Relaxed crystal structures

HfTi3O8 (P2/c), relaxed in HSE06:
{"group": "P2/c", "cell": {"a": 4.963, "b": 5.558, "c": 10.424, "beta": 117.27}, "sites": [["Hf", "2e", 0, 0.1695, 0.25], ["Ti", "2f", 0.5, 0.8058, 0.25], ["Ti", "4g", 0.2558, 0.3283, 0.002], ["O", "4g", 0.1913, 0.3902, 0.6168], ["O", "4g", 0.2306, 0.1088, 0.1304], ["O", "4g", 0.285, 0.1307, 0.8619], ["O", "4g", 0.3227, 0.3843, 0.3937]]}

Ti4SnO10 (P-1), relaxed in HSE06:
{"group": "P-1", "cell": {"a": 4.628, "b": 5.51, "c": 12.844, "alpha": 101.89, "beta": 90.04, "gamma": 89.98}, "sites": [["Ti", "1a", 0, 0, 0], ["Ti", "1e", 0.5, 0.5, 0], ["Ti", "2i", -0.003, 0.5745, 0.4003], ["Ti", "2i", 0.4848, 0.9161, 0.5985], ["Ti", "2i", 0.4963, 0.2966, 0.1993], ["Sn", "2i", 0.0023, 0.7986, 0.2011], ["O", "2i", 0.1934, 0.3465, 0.4626], ["O", "2i", 0.1961, 0.1455, 0.6544], ["O", "2i", 0.2004, 0.5327, 0.2651], ["O", "2i", 0.1996, 0.7448, 0.0555], ["O", "2i", 0.1986, 0.9366, 0.8645], ["O", "2i", 0.302, 0.2486, 0.0625], ["O", "2i", 0.2986, 0.6493, 0.6617], ["O", "2i", 0.3099, 0.8451, 0.4607], ["O", "2i", 0.3183, 0.0456, 0.2625], ["O", "2i", 0.3179, 0.4452, 0.8609]]}

TiSnO4 (Cmmm), relaxed in HSE06:
{"group": "Cmmm", "cell": {"a": 6.599, "b": 6.627, "c": 3.061}, "sites": [["Ti", "2a", 0, 0, 0], ["Sn", "2c", 0.5, 0, 0.5], ["O", "4g", 0.297, 0, 0], ["O", "4j", 0, 0.1864, 0.5]]}

TiO2 (Pnma), relaxed in HSE06:
{"group": "Pnma", "cell": {"a": 9.422, "b": 2.954, "c": 4.896}, "sites": [["Ti", "4c", 0.1377, 0.25, 0.0659], ["O", "4c", 0.2682, 0.25, 0.3561], ["O", "4c", 0.468, 0.25, 0.6997]]}

TiGe2O6 (C2/c), relaxed in HSE06:
{"group": "C2/c", "cell": {"a": 9.983, "b": 8.88, "c": 5.565, "beta": 109.92}, "sites": [["Ti", "4e", 0, 0.1023, 0.25], ["Ge", "8f", 0.2054, 0.4139, 0.2596], ["O", "8f", 0.1075, 0.0671, 0.6229], ["O", "8f", 0.1366, 0.5236, 0.4474], ["O", "8f", 0.1405, 0.2307, 0.2471]]}

TiSi2O6 (C2/c), relaxed in HSE06:
{"group": "C2/c", "cell": {"a": 9.627, "b": 8.721, "c": 5.319, "beta": 109.98}, "sites": [["Ti", "4e", 0, 0.1093, 0.25], ["Si", "8f", 0.2024, 0.4167, 0.2527], ["O", "8f", 0.1162, 0.0689, 0.6307], ["O", "8f", 0.1391, 0.2429, 0.2258], ["O", "8f", 0.1432, 0.492, 0.9596]]}

HfTiSi4O12 (C2), relaxed in HSE06:
{"group": "C2", "cell": {"a": 9.772, "b": 8.929, "c": 5.357, "beta": 109.67}, "sites": [["Ti", "2a", 0, 0.118, 0], ["Hf", "2b", 0, 0.8923, 0.5], ["Si", "4c", 0.2006, 0.4184, -0.0031], ["Si", "4c", 0.2033, 0.5815, 0.5039], ["O", "4c", 0.1172, 0.0693, 0.3716], ["O", "4c", 0.1215, 0.935, 0.8966], ["O", "4c", 0.1345, 0.2486, 0.9668], ["O", "4c", 0.1481, 0.751, 0.4735], ["O", "4c", 0.1412, 0.4955, 0.7091], ["O", "4c", 0.1483, 0.5027, 0.2161]]}

TiSnO4 (P-421m), relaxed in HSE06:
{"group": "P-42_1m", "cell": {"a": 4.661, "c": 6.165}, "sites": [["Ti", "2c", 0, 0.5, 0.1172], ["Sn", "2c", 0, 0.5, 0.6282], ["O", "4e", 0.3011, 0.8011, 0.1123], ["O", "4e", 0.3092, 0.8092, 0.6356]]}
